Relaxed surfaces of Sc3In (Pm-3m)

Miller indices refer to the conventional cell with roughly a = 4.5 Å. A slab's termination, or an adsorbate's site, needn't be the most stable one. Unless it was free, the lattice is the bulk crystal's, which may come from another functional.

A (111) slab (4 In and 12 Sc atoms, net moment 9.8 μB), relaxed in r2SCAN:
16
Lattice="6.3992 0 0 3.1996 5.5419 0 0 0 22.7374" pbc="T T F"
Sc 1.604 0.926 7.484
Sc 4.796 0.926 7.484
Sc 3.2 3.69 7.484
In 6.399 3.695 7.498
In 3.2 1.847 10.047
Sc 6.399 1.836 10.047
Sc 4.789 4.624 10.047
Sc 8.009 4.624 10.047
In 0 0 12.69
Sc 3.2 0.012 12.691
Sc 1.61 2.765 12.691
Sc 4.789 2.765 12.691
In 6.399 3.695 15.24
Sc 1.596 0.921 15.253
Sc 4.803 0.921 15.253
Sc 3.2 3.699 15.253

A (111) slab with S added as an adsorbate (4 In, 1 S and 12 Sc atoms, net moment 7.9 μB), relaxed in r2SCAN with the first 8 atoms held:
17
Lattice="6.3992 0 0 3.1996 5.5419 0 0 0 22.7374" pbc="T T F"
Sc 1.604 0.926 6.234
Sc 4.796 0.926 6.234
Sc 3.2 3.69 6.234
In 6.399 3.695 6.248
In 3.2 1.847 8.797
Sc 6.399 1.836 8.797
Sc 4.789 4.624 8.797
Sc 8.009 4.624 8.797
Sc 3.199 0.007 11.424
Sc 1.606 2.767 11.425
Sc 4.792 2.767 11.423
In -0.001 0 11.46
In 6.398 3.692 13.825
Sc 1.59 0.918 14.076
Sc 4.806 0.918 14.075
Sc 3.198 3.705 14.079
S 6.397 0.003 15.728

A (111) slab with S added as an adsorbate (4 In, 1 S and 12 Sc atoms, net moment 8 μB), relaxed in r2SCAN with the first 8 atoms held:
17
Lattice="6.3992 0 0 3.1996 5.5419 0 0 0 22.7374" pbc="T T F"
Sc 1.604 0.926 6.234
Sc 4.796 0.926 6.234
Sc 3.2 3.69 6.234
In 6.399 3.695 6.248
In 3.2 1.847 8.797
Sc 6.399 1.836 8.797
Sc 4.789 4.624 8.797
Sc 8.009 4.624 8.797
Sc 3.199 0.001 11.444
Sc 1.6 2.771 11.446
Sc 4.798 2.771 11.444
In 0 0 11.454
In 6.401 3.693 13.846
Sc 1.609 0.927 14.117
Sc 4.793 0.928 14.117
Sc 3.201 3.685 14.117
S 3.201 1.847 15.764
